Relaxed point defects in ScMgAuO3 (R3m)

Each is one defect in a periodic cell, named by the atoms that it adds and removes. Nearby atoms may have rearranged, and its site needn't be the most stable one. Unless it was free, the lattice is the bulk crystal's, which may come from another functional.

Sc in place of one O atom (Au9Mg9O26Sc10, charge -1), loosely relaxed in r2SCAN:
54
Lattice="-4.872 -8.4385 0 4.872 -8.4385 0 1.624 -4.6881 8.6176" pbc="T T T"
Sc 0.005 -16.867 0.08
Sc -1.57 -14.089 0.135
Sc -3.253 -11.178 0.105
Sc 0.036 -5.605 0.639
O 1.576 -10.328 0.911
O 0.02 -13.057 0.977
O -1.556 -10.349 0.97
O 0.014 -7.692 0.991
O -3.183 -7.47 1.008
O -1.784 -4.618 1.008
O 3.253 -7.42 1.057
O 1.918 -4.492 1.14
O 0.09 -1.878 1.06
O 0.026 -5.639 2.692
Mg 0.04 -13.13 2.945
Mg -1.572 -10.332 2.933
Mg 1.642 -10.329 2.858
Mg 1.606 -15.997 2.967
Mg 3.24 -13.106 2.983
Mg 4.857 -10.282 3.049
Mg 0.066 -7.563 2.965
Mg 3.271 -7.543 3.052
Mg 1.657 -4.663 3.126
O 3.234 -11.217 3.286
O 1.617 -14.128 3.449
O -1.619 -8.47 3.439
O 1.681 -8.529 3.407
O -1.543 -14.075 3.512
O 0.038 -11.267 3.528
O -3.206 -11.163 3.534
O 0.018 -16.875 3.555
Au 1.505 -14.262 5.509
Au -1.713 -8.512 5.502
Au -1.495 -14.122 5.596
Au 3.316 -12.202 5.551
Au 0.138 -11.225 5.587
Au -3.228 -11.044 5.602
Au 0.907 -7.681 5.551
Au 0.637 -5.126 5.585
Au 0.032 -16.838 6.14
Sc 2.581 -9.737 6.37
O 3.241 -16.892 7.538
O 1.581 -14.111 7.536
O 1.63 -19.671 7.643
O -1.617 -14.044 7.644
O 0.11 -11.205 7.62
O 3.141 -10.961 7.841
O 1.761 -8.63 7.812
O 4.918 -14.036 7.855
Sc 3.256 -13.073 8.43
Sc 0.032 -7.494 8.539
Sc 1.71 -15.895 8.59
Sc 0.028 -13.104 8.564
Sc -1.579 -10.304 8.561

Sc in place of one O atom (Au9Mg9O26Sc10, charge +4, atomic moments summing to 0.5 μB), loosely relaxed in r2SCAN:
54
Lattice="-4.872 -8.4385 0 4.872 -8.4385 0 1.624 -4.6881 8.6176" pbc="T T T"
Sc -1.62 -14.013 0
Sc 0.037 -11.199 0.004
Sc 3.248 -11.19 0.038
Sc 1.642 -8.378 0.06
O -0.061 -7.477 0.93
O 3.37 -7.502 0.91
O 0.031 -13.068 0.97
O 1.625 -10.278 1.035
O -1.639 -4.633 0.975
O 1.627 -4.608 0.967
O -1.764 -10.097 1.062
O 0.113 -1.683 1.06
Sc -3.3 -9.025 1.943
Mg 0.033 -13.188 2.925
Mg 3.21 -13.189 2.921
Mg -0.045 -7.497 2.9
Mg 3.293 -7.508 2.892
Mg 1.627 -4.664 2.942
Mg 1.627 -10.296 2.994
Mg -1.442 -10.446 3.099
Mg 4.696 -10.478 3.217
O 0.112 -16.948 3.438
O -1.62 -14.073 3.427
O -3.236 -11.13 3.374
O -1.758 -8.496 3.411
O 1.624 -8.404 3.433
O -0.005 -5.62 3.421
O 1.62 -14.074 3.523
O 0.115 -11.353 3.516
O 3.113 -11.365 3.548
Mg 1.619 -15.846 4.197
Au -1.627 -14.042 5.481
Au -3.213 -11.15 5.466
Au 1.617 -8.356 5.502
Au -0.049 -5.652 5.464
Au -0.18 -17.013 5.581
Au 1.678 -13.77 5.581
Au 3.215 -11.256 5.599
Au 0.024 -11.242 5.556
Au -1.421 -8.556 5.55
O 1.669 -19.572 7.508
O 4.753 -14.111 7.501
O -1.618 -13.983 7.539
O 0.033 -16.808 7.59
O 3.278 -16.762 7.571
O 1.741 -14.066 7.573
O -0.046 -11.153 7.581
O 3.268 -11.208 7.617
O 1.587 -8.351 7.561
Sc 1.46 -4.63 8.085
Sc 0.157 -13.07 8.215
Sc 3.237 -7.513 8.438
Sc 3.253 -18.556 8.482
Sc 1.634 -10.249 8.6

Sc in place of one O atom (Au9Mg9O26Sc10, charge -2, atomic moments summing to 0.7 μB), loosely relaxed in r2SCAN:
54
Lattice="-4.872 -8.4385 0 4.872 -8.4385 0 1.624 -4.6881 8.6176" pbc="T T T"
Sc 0.002 -16.87 0.059
Sc -1.563 -14.088 0.145
Sc -3.247 -11.179 0.141
Sc 0.023 -5.618 0.638
O 1.585 -10.329 0.901
O 0.023 -13.06 0.981
O -1.552 -10.339 0.975
O 0.011 -7.708 0.989
O -3.199 -7.485 1.015
O -1.795 -4.614 1.014
O 3.279 -7.422 1.05
O 0.096 -1.861 1.061
O 1.939 -4.493 1.164
O 0.017 -5.652 2.674
Mg 0.031 -13.123 2.946
Mg -1.563 -10.322 2.935
Mg 1.653 -10.329 2.853
Mg 1.595 -15.996 2.97
Mg 3.241 -13.109 2.986
Mg 4.869 -10.278 3.048
Mg 0.066 -7.57 2.962
Mg 3.28 -7.54 3.037
Mg 1.643 -4.667 3.14
O 3.256 -11.22 3.233
O 1.69 -8.513 3.315
O 1.608 -14.128 3.445
O -1.628 -8.457 3.436
O -1.549 -14.077 3.508
O 0.038 -11.262 3.476
O -3.193 -11.16 3.515
O 0.014 -16.876 3.569
Au 1.497 -14.259 5.512
Au 3.225 -12.15 5.54
Au -1.722 -8.491 5.504
Au 0.557 -5.163 5.535
Au -1.537 -14.118 5.593
Au 0.177 -11.201 5.584
Au -3.193 -11.073 5.595
Au 0.911 -7.734 5.558
Au 0.08 -16.826 6.191
Sc 2.604 -9.704 6.4
O 3.236 -16.895 7.544
O 1.581 -14.109 7.54
O 1.641 -19.677 7.647
O -1.617 -14.055 7.645
O 0.098 -11.205 7.669
O 4.911 -14.04 7.844
O 3.157 -10.959 7.87
O 1.781 -8.638 7.88
Sc 3.253 -13.073 8.441
Sc 0.036 -7.502 8.526
Sc 1.714 -15.895 8.603
Sc 0.026 -13.099 8.561
Sc -1.573 -10.31 8.562

Sc in place of one Mg atom (Au9Mg8O27Sc10, charge +1), loosely relaxed in r2SCAN:
54
Lattice="-4.872 -8.4385 0 4.872 -8.4385 0 1.624 -4.6881 8.6176" pbc="T T T"
O 0.011 -13.133 1.016
O -1.616 -10.317 1.014
O 1.629 -10.32 1.018
O 0.004 -7.514 1.014
O 3.259 -7.514 1.014
O -1.626 -4.693 1.013
O 1.631 -4.694 1.026
O 0.002 -1.875 1.012
O -3.245 -7.51 1.071
Mg -0.031 -13.086 2.969
Mg 3.276 -13.084 2.965
Mg -1.609 -10.357 2.968
Mg 4.855 -10.354 2.966
Mg 1.624 -10.311 2.985
Mg 0.046 -7.494 2.966
Mg 3.204 -7.494 2.969
Mg 1.623 -4.687 2.995
Sc 1.624 -15.934 3.07
O -0.06 -16.91 3.501
O -1.618 -14.068 3.493
O 1.622 -13.986 3.496
O -3.251 -11.242 3.493
O 0.009 -11.241 3.512
O 3.238 -11.241 3.509
O -1.565 -8.474 3.493
O 1.624 -8.448 3.508
O -0.012 -5.629 3.485
Au -0.005 -5.63 5.549
Au -0.015 -16.888 5.576
Au -1.619 -14.062 5.561
Au 1.624 -14.032 5.569
Au -3.245 -11.254 5.561
Au 0.001 -11.252 5.574
Au 3.246 -11.248 5.57
Au -1.603 -8.454 5.566
Au 1.626 -8.439 5.569
O 1.64 -19.701 7.604
O 0.01 -16.884 7.604
O 3.252 -16.879 7.594
O -1.615 -14.062 7.604
O 1.633 -14.074 7.597
O 4.874 -14.075 7.59
O -0.002 -11.264 7.614
O 3.256 -11.259 7.607
O 1.63 -8.444 7.605
Sc 1.631 -15.944 8.615
Sc 0.024 -13.143 8.58
Sc 3.256 -13.132 8.606
Sc -1.619 -10.293 8.575
Sc 1.632 -10.316 8.605
Sc 4.875 -10.32 8.607
Sc 0.005 -7.503 8.605
Sc 3.25 -7.509 8.603
Sc 1.606 -4.706 8.565

Sc in place of one Au atom (Au8Mg9O27Sc10, charge +2), loosely relaxed in r2SCAN:
54
Lattice="-4.872 -8.4385 0 4.872 -8.4385 0 1.624 -4.6881 8.6176" pbc="T T T"
Sc 1.612 -2.816 0.032
Sc 0.013 -11.243 0.097
Sc 3.238 -5.643 0.069
O 0.006 -13.141 1.038
O -1.636 -10.313 1.035
O 1.633 -10.313 1.03
O -3.267 -7.516 0.96
O -0.001 -7.52 1
O 3.263 -7.53 1.007
O -1.639 -4.683 1.003
O 1.621 -4.684 1.041
O -0.013 -1.856 0.989
Mg 1.622 -15.933 2.892
Mg 4.848 -10.3 2.929
Mg -0.008 -13.129 3.005
Mg 3.233 -13.115 2.975
Mg -1.636 -10.307 3
Mg 1.618 -10.307 3
Mg 0 -7.502 2.971
Mg 3.256 -7.521 2.959
Mg 1.61 -4.687 3.008
O -1.628 -14.091 3.498
O 1.61 -14.089 3.516
O -3.283 -11.224 3.508
O -0.011 -11.249 3.505
O 3.25 -11.233 3.522
O -1.652 -8.424 3.517
O 1.632 -8.432 3.521
O -0.021 -5.626 3.497
O 0.021 -16.876 3.634
Au -1.592 -14.156 5.547
Au -0.023 -5.628 5.541
Sc 0.273 -16.876 5.627
Au 1.564 -14.156 5.562
Au -3.338 -11.161 5.553
Au -0.007 -11.249 5.555
Au 3.287 -11.176 5.571
Au -1.717 -8.426 5.562
Au 1.675 -8.432 5.568
O 1.59 -19.652 7.572
O 0.009 -16.883 7.564
O 3.206 -16.869 7.581
O -1.608 -14.108 7.571
O 1.616 -14.116 7.584
O 4.856 -14.075 7.566
O 0.006 -11.253 7.579
O 3.264 -11.238 7.6
O 1.641 -8.444 7.594
Sc 1.616 -4.695 8.532
Sc -0.001 -13.132 8.577
Sc 3.245 -13.132 8.591
Sc -1.622 -10.316 8.586
Sc 1.619 -10.318 8.61
Sc -0.005 -7.503 8.584

Sc in place of one Au atom (Au8Mg9O27Sc10, charge +1, atomic moments summing to 0.7 μB), loosely relaxed in r2SCAN:
54
Lattice="-4.872 -8.4385 0 4.872 -8.4385 0 1.624 -4.6881 8.6176" pbc="T T T"
Sc 3.246 -5.635 0.041
Sc 1.617 -2.814 0.032
Sc 0 -11.25 0.078
O 0.004 -13.137 1.042
O -1.631 -10.308 1.04
O 1.627 -10.317 1.031
O -3.263 -7.514 0.976
O -0.002 -7.515 1.009
O 3.254 -7.521 1.003
O -1.636 -4.684 1.006
O 1.617 -4.694 1.034
O -0.012 -1.867 1
Mg 1.615 -15.932 2.911
Mg 4.861 -10.307 2.95
Mg -0.007 -13.125 3.007
Mg 3.236 -13.118 2.976
Mg -1.636 -10.31 3.004
Mg 1.621 -10.308 2.999
Mg -0.006 -7.503 2.977
Mg 3.252 -7.506 2.954
Mg 1.611 -4.691 3.004
O -1.632 -14.077 3.483
O 1.615 -14.077 3.495
O -3.268 -11.245 3.482
O -0.008 -11.245 3.499
O 3.248 -11.239 3.504
O -1.651 -8.426 3.508
O 1.629 -8.431 3.509
O -0.021 -5.629 3.489
O 0.006 -16.874 3.583
Au -1.575 -14.134 5.549
Au -0.002 -5.629 5.543
Sc 0.122 -16.862 5.608
Au 1.585 -14.139 5.562
Au 0.004 -11.254 5.557
Au -3.306 -11.188 5.552
Au 3.302 -11.198 5.567
Au -1.698 -8.429 5.562
Au 1.699 -8.433 5.564
O 1.609 -19.675 7.596
O 0 -16.879 7.595
O 3.215 -16.87 7.591
O -1.614 -14.094 7.59
O 1.62 -14.1 7.603
O 4.855 -14.079 7.576
O 0.002 -11.253 7.591
O 3.254 -11.245 7.606
O 1.637 -8.441 7.595
Sc 1.619 -4.694 8.54
Sc -0.002 -13.133 8.581
Sc 3.244 -13.134 8.591
Sc -1.63 -10.315 8.59
Sc 1.618 -10.318 8.611
Sc -0.005 -7.502 8.592

Au in place of one O atom (Au10Mg9O26Sc9, charge +1), loosely relaxed in r2SCAN:
54
Lattice="-4.872 -8.4385 0 4.872 -8.4385 0 1.624 -4.6881 8.6176" pbc="T T T"
Sc 0.087 -11.159 0.023
Sc -1.627 -8.368 0.01
Sc 1.635 -8.403 0.078
Sc 0.007 -16.844 0.301
O -0.078 -13.068 0.912
O -1.634 -10.333 0.941
O 1.7 -4.628 0.894
O 1.621 -10.31 1.047
O -1.617 -4.67 0.991
O -3.165 -7.402 1.08
O -0.019 -7.443 1.055
O 3.191 -7.388 1.088
O 0.011 -1.956 1.056
Mg -0.024 -13.097 2.926
Mg 3.26 -13.139 2.941
Mg -1.652 -10.303 2.945
Mg 1.622 -4.7 2.888
Mg 1.629 -10.297 3.022
Mg 4.875 -10.338 3.035
Mg -0.016 -7.478 3.021
Mg 1.612 -15.911 3.061
Mg 3.269 -7.474 3.097
O 0.005 -16.895 3.228
O 1.612 -13.997 3.51
O -3.226 -11.305 3.528
O 3.228 -11.287 3.509
O -0.021 -11.226 3.458
O -1.631 -8.441 3.504
O 1.615 -8.416 3.493
O 0.012 -5.601 3.528
O -1.64 -14.003 3.553
Au -0.001 -11.205 5.526
Au 1.612 -8.426 5.544
Au -1.797 -13.834 5.62
Au 1.776 -13.847 5.568
Au -3.11 -11.484 5.598
Au 3.138 -11.409 5.559
Au -1.629 -8.433 5.556
Au 0.019 -5.62 5.622
Au 0.094 -17.992 5.904
Au -0.052 -15.621 6.302
O 3.254 -16.835 7.6
O 1.701 -13.938 7.632
O 3.195 -11.317 7.6
O 0.006 -11.222 7.569
O 1.604 -8.414 7.579
O 1.681 -19.816 7.658
O 4.905 -14.004 7.689
O -1.744 -13.905 7.684
Sc 4.877 -10.408 8.565
Sc -1.612 -10.296 8.577
Sc 1.614 -10.295 8.577
Sc 0.004 -7.477 8.562
Sc 3.152 -7.418 8.594

Au in place of one O atom (Au10Mg9O26Sc9, charge -1), loosely relaxed in r2SCAN:
54
Lattice="-4.872 -8.4385 0 4.872 -8.4385 0 1.624 -4.6881 8.6176" pbc="T T T"
Sc 0.029 -11.119 0.19
Sc -3.33 -11.159 0.261
Sc -0.025 -16.784 0.436
O -0.073 -13.056 1.005
O -0.008 -7.412 1.021
O 3.08 -7.268 1.025
O 1.647 -4.681 0.971
O -1.638 -4.644 0.988
O -0.134 -1.985 1.039
O -1.627 -10.194 1.129
O 1.646 -10.201 1.062
O -3.076 -7.317 1.068
O -0.012 -16.861 2.59
Mg 3.232 -13.171 2.943
Mg 1.652 -4.815 2.935
Mg 1.613 -15.959 3.036
Mg -0.029 -13.14 2.99
Mg 4.855 -10.368 2.966
Mg 1.645 -10.283 3.014
Mg 0.008 -7.494 2.972
Mg 3.266 -7.499 3.004
Mg -1.655 -10.291 3.093
O -3.205 -11.403 3.35
O 3.206 -11.314 3.449
O 1.597 -14.065 3.532
O 0.008 -11.244 3.455
O -1.587 -8.403 3.53
O 1.633 -8.41 3.521
O -0.01 -5.638 3.527
O -1.602 -14.102 3.638
Au 0.574 -17.855 5.242
Au 3.211 -11.265 5.508
Au 0.009 -11.218 5.523
Au 1.619 -14.014 5.598
Au -3.048 -11.66 5.588
Au 1.639 -8.393 5.582
Au -1.626 -8.347 5.599
Au 0.002 -5.583 5.614
Au -1.673 -14.056 5.728
Au -0.176 -16.12 6.84
O 3.196 -11.195 7.539
O 3.176 -16.783 7.64
O 1.655 -13.96 7.64
O -0.003 -11.185 7.55
O 1.622 -8.378 7.608
O 1.649 -19.757 7.71
O 4.897 -13.945 7.668
O -1.766 -13.922 7.786
Sc 4.852 -15.873 8.507
Sc 4.857 -10.286 8.467
Sc 3.23 -18.702 8.573
Sc -0.028 -13.048 8.601
Sc 3.245 -13.024 8.597
Sc 1.601 -10.249 8.578

Au in place of one O atom (Au10Mg9O26Sc9, charge -3), loosely relaxed in r2SCAN:
54
Lattice="-4.872 -8.4385 0 4.872 -8.4385 0 1.624 -4.6881 8.6176" pbc="T T T"
Sc -1.612 -13.974 0.006
Sc 1.589 -8.437 0.052
Sc 1.565 -14.058 0.423
Sc -3.231 -11.255 0.353
O 1.637 -10.306 1.037
O -1.497 -10.178 1.019
O -0.029 -7.449 1.025
O 1.563 -4.877 1.015
O -1.444 -4.529 1.018
O -0.201 -1.742 0.973
O -0.186 -12.931 1.12
O -3.252 -7.807 1.07
O 3.235 -7.549 1.133
O 1.62 -14.105 2.499
O -3.269 -11.234 2.508
Mg 4.823 -10.426 2.859
Mg 1.791 -15.936 2.956
Mg 3.176 -13.111 2.974
Mg -1.661 -10.327 2.966
Mg 1.563 -10.293 2.961
Mg 0.025 -7.482 2.954
Mg 1.55 -4.637 2.966
Mg 0.04 -13.114 3.08
Mg 3.229 -7.431 3.06
O -1.705 -13.989 3.486
O 3.185 -11.215 3.457
O 1.631 -8.424 3.518
O -0.066 -5.626 3.467
O -0.037 -11.194 3.559
O -1.526 -8.465 3.559
Au 0.336 -15.556 5.037
Au 0.518 -18.014 5.178
Au 1.748 -13.4 5.393
Au -3.072 -11.775 5.488
Au 3.247 -11.205 5.538
Au -0.117 -5.633 5.536
Au -1.779 -14.072 5.575
Au 1.649 -8.405 5.601
Au -0.109 -11.132 5.654
Au -1.584 -8.474 5.652
O -1.657 -14.133 7.6
O 4.795 -14.01 7.56
O 3.265 -11.27 7.566
O 1.682 -8.371 7.624
O 3.217 -16.935 7.688
O -0.089 -16.824 7.71
O 1.662 -14.022 7.695
O -0.11 -11.182 7.709
O 1.676 -19.588 7.922
Sc 1.557 -15.909 8.547
Sc 4.847 -15.913 8.542
Sc 0.012 -13.143 8.533
Sc 6.471 -13.075 8.555
Sc 1.604 -10.275 8.553

Au in place of one O atom (Au10Mg9O26Sc9, charge -2, atomic moments summing to 0.7 μB), loosely relaxed in r2SCAN:
54
Lattice="-4.872 -8.4385 0 4.872 -8.4385 0 1.624 -4.6881 8.6176" pbc="T T T"
Sc 1.593 -8.431 0.041
Sc -3.229 -11.251 0.341
Sc 1.56 -14.047 0.423
O 1.628 -10.303 1.024
O -1.501 -10.182 1.018
O -0.027 -7.447 1.021
O 1.565 -4.869 1.001
O -1.459 -4.546 0.998
O -0.192 -1.754 0.977
O -0.177 -12.947 1.103
O -3.255 -7.764 1.094
O 3.234 -7.533 1.12
O -3.257 -11.246 2.546
O 1.615 -14.068 2.577
Mg 3.205 -13.097 2.94
Mg 4.828 -10.442 2.861
Mg 1.779 -15.909 2.989
Mg 0.005 -13.096 3.05
Mg -1.661 -10.306 2.958
Mg 1.562 -10.292 2.952
Mg 0.027 -7.485 2.954
Mg 3.226 -7.421 3.042
Mg 1.561 -4.655 2.951
O -1.7 -13.995 3.509
O 3.179 -11.22 3.455
O 1.643 -8.423 3.52
O -0.063 -5.625 3.467
O -0.044 -11.193 3.562
O -1.533 -8.449 3.56
Au 0.308 -15.596 5.109
Au 0.572 -18.076 5.223
Au 1.731 -13.394 5.453
Au -3.066 -11.844 5.54
Au 3.247 -11.21 5.526
Au -0.116 -5.614 5.529
Au -1.751 -14.075 5.589
Au -0.117 -11.164 5.639
Au -1.592 -8.476 5.643
Au 1.647 -8.4 5.592
O -1.655 -14.12 7.61
O 4.8 -14.005 7.552
O 3.262 -11.272 7.55
O 1.681 -8.368 7.608
O 3.216 -16.937 7.676
O -0.098 -16.807 7.705
O 1.651 -14.019 7.673
O -0.116 -11.189 7.686
O 1.688 -19.587 7.903
Sc 1.557 -15.908 8.53
Sc 0.005 -13.131 8.547
Sc 1.604 -10.278 8.528
Sc -0.026 -7.47 8.524
Sc 1.601 -21.508 8.57
Sc 0.009 -18.659 8.586

Au in place of one O atom (Au10Mg9O26Sc9, charge -4, atomic moments summing to 0.5 μB), loosely relaxed in r2SCAN:
54
Lattice="-4.872 -8.4385 0 4.872 -8.4385 0 1.624 -4.6881 8.6176" pbc="T T T"
Sc -1.625 -13.973 0.004
Sc 1.581 -8.428 0.039
Sc 1.567 -14.055 0.423
Sc -3.241 -11.25 0.383
O -0.207 -1.755 0.945
O 1.638 -10.298 1.035
O -1.498 -10.155 1.045
O -3.237 -7.783 1.024
O -0.033 -7.447 1.019
O 1.552 -4.88 1.039
O -1.453 -4.519 1.011
O -0.177 -12.942 1.126
O 3.195 -7.527 1.075
O 1.637 -14.117 2.502
O -3.298 -11.218 2.536
Mg 1.701 -15.972 2.937
Mg 4.82 -10.301 2.857
Mg 0.014 -7.475 2.948
Mg 3.187 -13.098 2.967
Mg -1.678 -10.318 2.991
Mg 1.573 -10.285 2.96
Mg 3.302 -7.497 3.017
Mg 1.578 -4.637 2.996
Mg 0.052 -13.131 3.085
O 3.207 -11.196 3.443
O -1.673 -14.05 3.47
O -0.035 -11.193 3.527
O -1.552 -8.442 3.538
O 1.632 -8.41 3.498
O -0.059 -5.617 3.451
Au 0.38 -15.612 5.136
Au 0.559 -18.079 5.292
Au 1.733 -13.388 5.375
Au -3.008 -11.833 5.483
Au 3.223 -11.204 5.526
Au -0.12 -5.628 5.524
Au -1.733 -14.132 5.57
Au -0.108 -11.123 5.641
Au -1.599 -8.452 5.641
Au 1.653 -8.406 5.584
O -1.656 -14.144 7.607
O 4.785 -14.007 7.551
O 3.24 -11.254 7.559
O 1.677 -8.378 7.615
O 3.207 -16.928 7.689
O 1.661 -14.028 7.696
O -0.104 -11.174 7.706
O -0.124 -16.797 7.798
O 1.673 -19.584 7.926
Sc 0.008 -13.141 8.518
Sc -0.029 -7.472 8.526
Sc 1.545 -15.904 8.565
Sc 6.468 -13.073 8.551
Sc 1.601 -10.269 8.561

Au in place of one Mg atom (Au10Mg8O27Sc9, charge -1), loosely relaxed in r2SCAN:
54
Lattice="-4.872 -8.4385 0 4.872 -8.4385 0 1.624 -4.6881 8.6176" pbc="T T T"
Sc -1.6 -14.078 0.01
Sc 0.027 -11.261 0.044
Sc -1.625 -8.432 0.011
Sc 1.646 -8.448 0.009
O -3.229 -7.505 0.853
O 0.031 -13.155 1.032
O -1.628 -10.322 1.021
O 1.673 -10.327 1.031
O 0.016 -7.479 1.001
O 3.274 -7.513 1.021
O -1.584 -4.696 0.957
O 1.619 -4.699 0.999
O 0.021 -1.902 0.965
Mg 3.355 -13.117 2.886
Mg 4.9 -10.429 2.893
Mg 1.636 -4.689 2.948
Mg 0.001 -13.134 2.99
Mg -1.631 -10.283 2.984
Mg 1.653 -10.319 3.002
Mg -0.029 -7.492 2.962
Mg 3.234 -7.483 2.976
O -0.005 -11.246 3.449
Au 1.057 -15.657 3.478
O -1.654 -14.039 3.48
O -3.224 -11.278 3.472
O 3.274 -11.287 3.463
O -1.532 -8.479 3.547
O 1.602 -8.425 3.45
O 0.043 -5.625 3.478
O 1.745 -13.739 3.607
O 4.572 -8.737 3.615
Au -1.623 -14.072 5.539
Au -3.241 -11.261 5.538
Au 3.28 -11.287 5.54
Au 0.007 -11.245 5.515
Au 1.614 -8.433 5.515
Au 0.023 -5.624 5.545
Au -1.585 -8.444 5.565
Au -0.142 -17.083 5.668
Au 1.73 -13.87 5.665
O 1.608 -19.682 7.574
O 3.239 -16.869 7.609
O -1.596 -14.102 7.57
O 4.882 -14.061 7.587
O 0.041 -11.255 7.553
O 3.288 -11.274 7.598
O 1.649 -8.445 7.56
O 0.046 -16.894 7.667
O 1.654 -14.085 7.672
Sc 1.647 -10.326 8.543
Sc 0.009 -7.508 8.541
Sc -1.599 -15.947 8.574
Sc -3.204 -13.118 8.597
Sc -1.606 -10.344 8.58

Au in place of one Sc atom (Au10Mg9O27Sc8, charge -2), loosely relaxed in r2SCAN:
54
Lattice="-4.872 -8.4385 0 4.872 -8.4385 0 1.624 -4.6881 8.6176" pbc="T T T"
Au 0.006 -16.899 0.635
O 0.012 -13.133 1.044
O -1.619 -10.313 1.042
O 1.639 -10.315 1.023
O 0.012 -7.504 0.97
O -1.617 -4.685 0.969
O 1.626 -4.69 0.971
O 2.947 -7.332 1.126
O -0.001 -2.229 1.125
O -2.912 -7.314 1.15
Mg 3.238 -13.124 2.908
Mg -0.011 -7.498 2.907
Mg 1.617 -4.679 2.911
Mg 1.641 -15.921 3.043
Mg -0.006 -13.122 2.985
Mg -1.629 -10.31 2.983
Mg 1.621 -10.309 2.959
Mg 4.869 -10.332 3.027
Mg 3.22 -7.481 3.029
O -0.005 -5.62 3.403
O -0.008 -16.871 3.529
O -1.642 -14.031 3.475
O 1.62 -14.033 3.515
O -3.235 -11.265 3.482
O 3.223 -11.262 3.48
O 0 -11.244 3.46
O -1.607 -8.445 3.513
O 1.593 -8.445 3.478
Au -1.588 -14.071 5.534
Au 3.236 -11.257 5.534
Au -3.238 -11.218 5.544
Au 0.008 -11.245 5.525
Au 1.61 -8.444 5.53
Au -0.056 -5.657 5.474
Au 0.01 -16.871 5.592
Au 1.624 -14.049 5.579
Au -1.616 -8.445 5.576
O 1.633 -19.497 7.53
O -1.426 -14.178 7.515
O 4.662 -14.196 7.464
O 0.017 -11.251 7.545
O 1.637 -8.456 7.546
O 0.026 -16.873 7.622
O 3.234 -16.88 7.607
O 1.626 -14.088 7.61
O 3.249 -11.246 7.55
Sc 0.023 -18.781 8.587
Sc 1.632 -15.942 8.616
Sc -0.025 -13.128 8.58
Sc 3.289 -13.13 8.559
Sc -1.629 -10.344 8.585
Sc 1.628 -10.317 8.605
Sc 0.02 -7.478 8.555
Sc 3.24 -7.481 8.58

Au in place of one Sc atom (Au10Mg9O27Sc8, charge -1, atomic moments summing to 1 μB), relaxed in r2SCAN:
54
Lattice="-4.872 -8.4385 0 4.872 -8.4385 0 1.624 -4.6881 8.6176" pbc="T T T"
Au 4.861 -8.45 0.028
Sc -1.624 -8.407 0.057
Sc -3.217 -5.652 0.063
O -1.638 -10.327 1.048
O 1.619 -10.324 1.024
O 0.064 -7.503 0.99
O 3.147 -7.466 1.041
O 1.645 -4.682 0.999
O -1.59 -4.643 0.992
O -0.015 -1.991 1.042
O -0.012 -13.143 1.052
O -2.838 -7.276 1.225
Mg 3.238 -13.112 2.94
Mg -0.001 -7.509 2.937
Mg -0.014 -13.12 3.004
Mg -1.632 -10.319 3.001
Mg 1.62 -10.309 2.972
Mg 4.872 -10.302 2.986
Mg 3.251 -7.497 2.987
Mg 1.624 -4.681 2.953
Mg 1.677 -15.903 3.092
O -0.003 -5.622 3.38
O 0.019 -16.858 3.483
O -1.64 -14.059 3.498
O 1.616 -14.008 3.543
O -3.257 -11.257 3.499
O -0.002 -11.245 3.491
O 3.245 -11.241 3.481
O -1.587 -8.464 3.545
O 1.624 -8.437 3.481
Au -0.109 -5.696 5.429
Au 3.249 -11.243 5.541
Au 1.631 -8.442 5.54
Au 0.006 -16.875 5.557
Au -1.641 -14.047 5.565
Au 1.589 -14.038 5.598
Au -3.242 -11.275 5.566
Au 0.006 -11.246 5.56
Au -1.62 -8.486 5.598
O 4.519 -14.279 7.396
O 1.661 -19.632 7.59
O 0.007 -16.881 7.598
O 3.213 -16.927 7.627
O -1.551 -14.07 7.589
O 1.574 -14.086 7.626
O 0.019 -11.248 7.59
O 3.265 -11.239 7.574
O 1.649 -8.444 7.573
Sc 3.259 -13.152 8.538
Sc -0.014 -7.49 8.543
Sc 0.013 -18.76 8.6
Sc -1.622 -15.931 8.597
Sc 1.627 -15.945 8.615
Sc 1.633 -10.313 8.609

Au in place of one Sc atom (Au10Mg9O27Sc8, charge -3, atomic moments summing to 0.7 μB), relaxed in r2SCAN:
54
Lattice="-4.872 -8.4385 0 4.872 -8.4385 0 1.624 -4.6881 8.6176" pbc="T T T"
Sc 0.007 -11.253 0.006
Au 0.018 -16.881 0.784
O 0.01 -7.513 0.943
O -1.623 -4.686 0.944
O 1.632 -10.32 1.017
O 1.615 -4.699 0.965
O 0.023 -13.129 1.053
O -1.611 -10.308 1.051
O 2.799 -7.264 1.146
O -0.016 -2.401 1.149
O -2.759 -7.225 1.171
Mg 3.241 -13.126 2.878
Mg 1.63 -10.305 2.947
Mg -0.01 -7.498 2.877
Mg 1.616 -4.683 2.898
Mg 1.621 -15.934 3.007
Mg -0.002 -13.132 2.987
Mg -1.633 -10.303 2.986
Mg 4.871 -10.306 2.992
Mg 3.247 -7.496 2.995
O 0.003 -11.243 3.44
O -0.006 -5.623 3.392
O -1.642 -14.036 3.473
O 1.629 -14.037 3.514
O -3.236 -11.267 3.48
O 3.226 -11.264 3.468
O -1.605 -8.438 3.513
O 1.595 -8.442 3.465
O -0.005 -16.872 3.613
Au -1.589 -14.074 5.536
Au 3.237 -11.253 5.517
Au -3.236 -11.214 5.54
Au 0.009 -11.246 5.503
Au 1.614 -8.446 5.513
Au -0.049 -5.652 5.466
Au 1.625 -14.057 5.576
Au -1.62 -8.438 5.573
Au 0.012 -16.868 5.656
O 1.623 -19.492 7.524
O -1.446 -14.177 7.521
O 4.681 -14.186 7.457
O 0.016 -11.252 7.516
O 3.245 -11.243 7.526
O 1.637 -8.46 7.524
O 3.229 -16.88 7.602
O 1.622 -14.094 7.605
O 0.018 -16.874 7.683
Sc -0.038 -13.124 8.579
Sc 3.296 -13.126 8.55
Sc -1.634 -10.353 8.584
Sc 4.896 -10.353 8.605
Sc 1.628 -10.318 8.598
Sc 0.027 -7.473 8.554
Sc 3.227 -7.472 8.604
